Relaxed crystal structures

PrGaSb2 (C2221), relaxed in r2SCAN+rVV10:
{"group": "C222_1", "cell": {"a": 4.335, "b": 22.765, "c": 4.358}, "sites": [["Pr", "4b", 0, 0.1369, 0.25], ["Ga", "4a", 0.151, 0, 0], ["Sb", "4b", 0, 0.4118, 0.25], ["Sb", "4b", 0, 0.7502, 0.25]]}

PrBi (Fm-3m), relaxed in r2SCAN+rVV10:
{"group": "Fm-3m", "cell": {"a": 6.526}, "sites": [["Pr", "4a", 0, 0, 0], ["Bi", "4b", 0.5, 0.5, 0.5]]}

PrPdIn5 (P4/mmm), relaxed in r2SCAN+rVV10:
{"group": "P4/mmm", "cell": {"a": 4.714, "c": 7.519}, "sites": [["Pr", "1a", 0, 0, 0], ["Pd", "1b", 0, 0, 0.5], ["In", "1c", 0.5, 0.5, 0], ["In", "4i", 0, 0.5, 0.302]]}

PrRhCd2 (Fm-3m), relaxed in r2SCAN+rVV10:
{"group": "Fm-3m", "cell": {"a": 6.984}, "sites": [["Pr", "4a", 0, 0, 0], ["Rh", "4b", 0.5, 0.5, 0.5], ["Cd", "8c", 0.25, 0.25, 0.25]]}

PrRhAl4Si2 (P4/mmm), relaxed in r2SCAN+rVV10:
{"group": "P4/mmm", "cell": {"a": 4.217, "c": 8.033}, "sites": [["Pr", "1b", 0, 0, 0.5], ["Rh", "1a", 0, 0, 0], ["Al", "4i", 0, 0.5, 0.1665], ["Si", "2h", 0.5, 0.5, 0.3557]]}

PrPd2Hg6Bi (I4/mmm), relaxed in r2SCAN+rVV10:
{"group": "I4/mmm", "cell": {"a": 4.681, "c": 21.582}, "sites": [["Pr", "2b", 0, 0, 0.5], ["Pd", "4e", 0, 0, 0.3217], ["Bi", "2a", 0, 0, 0], ["Hg", "4d", 0, 0.5, 0.25], ["Hg", "8g", 0, 0.5, 0.1102]]}

PrPd2Hg4Tl3 (I4/mmm), relaxed in r2SCAN+rVV10:
{"group": "I4/mmm", "cell": {"a": 4.752, "c": 21.238}, "sites": [["Pr", "2b", 0, 0, 0.5], ["Pd", "4e", 0, 0, 0.3258], ["Tl", "2a", 0, 0, 0], ["Tl", "4d", 0, 0.5, 0.25], ["Hg", "8g", 0, 0.5, 0.1048]]}

PrRhTl4Pb (P4/mmm), relaxed in r2SCAN+rVV10:
{"group": "P4/mmm", "cell": {"a": 4.788, "c": 7.821}, "sites": [["Pr", "1a", 0, 0, 0], ["Rh", "1b", 0, 0, 0.5], ["Pb", "1c", 0.5, 0.5, 0], ["Tl", "4i", 0, 0.5, 0.3063]]}

PrPd2Hg4Tl3 (Amm2), relaxed in r2SCAN+rVV10:
{"group": "Amm2", "cell": {"a": 4.74, "b": 4.746, "c": 20.272}, "sites": [["Pr", "2a", 0, 0, 0], ["Tl", "2b", 0.5, 0, 0.5084], ["Hg", "2a", 0, 0, 0.6121], ["Hg", "2b", 0.5, 0, 0.1113], ["Pd", "2a", 0, 0, 0.1867], ["Pd", "2b", 0.5, 0, 0.6929], ["Tl", "2a", 0, 0, 0.7737], ["Tl", "2b", 0.5, 0, 0.2715], ["Hg", "2a", 0, 0, 0.3862], ["Hg", "2b", 0.5, 0, 0.8871]]}

PrRh2Hg2Tl5 (Amm2), relaxed in r2SCAN+rVV10:
{"group": "Amm2", "cell": {"a": 4.662, "b": 4.664, "c": 20.962}, "sites": [["Pr", "2a", 0, 0, 0], ["Tl", "2b", 0.5, 0, 0.5032], ["Tl", "2a", 0, 0, 0.6182], ["Tl", "2b", 0.5, 0, 0.1173], ["Rh", "2a", 0, 0, 0.1908], ["Rh", "2b", 0.5, 0, 0.6998], ["Tl", "2a", 0, 0, 0.7774], ["Tl", "2b", 0.5, 0, 0.2757], ["Hg", "2a", 0, 0, 0.3879], ["Hg", "2b", 0.5, 0, 0.8884]]}

PrPd2Hg4Tl3 (Amm2), relaxed in PBEsol:
{"group": "Amm2", "cell": {"a": 4.687, "b": 4.683, "c": 20.353}, "sites": [["Pr", "2a", 0, 0, 0], ["Hg", "2b", 0.5, 0, 0.5051], ["Tl", "2a", 0, 0, 0.6147], ["Hg", "2b", 0.5, 0, 0.1105], ["Pd", "2a", 0, 0, 0.1895], ["Pd", "2b", 0.5, 0, 0.6972], ["Tl", "2a", 0, 0, 0.7801], ["Tl", "2b", 0.5, 0, 0.2741], ["Hg", "2a", 0, 0, 0.3901], ["Hg", "2b", 0.5, 0, 0.8907]]}

PrPd2Hg4Tl3 (I-4m2), relaxed in PBEsol:
{"group": "I-4m2", "cell": {"a": 4.716, "c": 21.141}, "sites": [["Pr", "2b", 0, 0, 0.5], ["Pd", "4e", 0, 0, 0.3249], ["Hg", "2a", 0, 0, 0], ["Tl", "2c", 0, 0.5, 0.25], ["Hg", "2d", 0, 0.5, 0.75], ["Hg", "4f", 0, 0.5, 0.1027], ["Tl", "4f", 0, 0.5, 0.6071]]}

PrPd2Hg4Tl3 (I-4m2), relaxed in r2SCAN+rVV10:
{"group": "I-4m2", "cell": {"a": 4.734, "c": 21.342}, "sites": [["Pr", "2b", 0, 0, 0.5], ["Pd", "4e", 0, 0, 0.325], ["Hg", "2a", 0, 0, 0], ["Hg", "2c", 0, 0.5, 0.25], ["Tl", "2d", 0, 0.5, 0.75], ["Hg", "4f", 0, 0.5, 0.105], ["Tl", "4f", 0, 0.5, 0.6051]]}
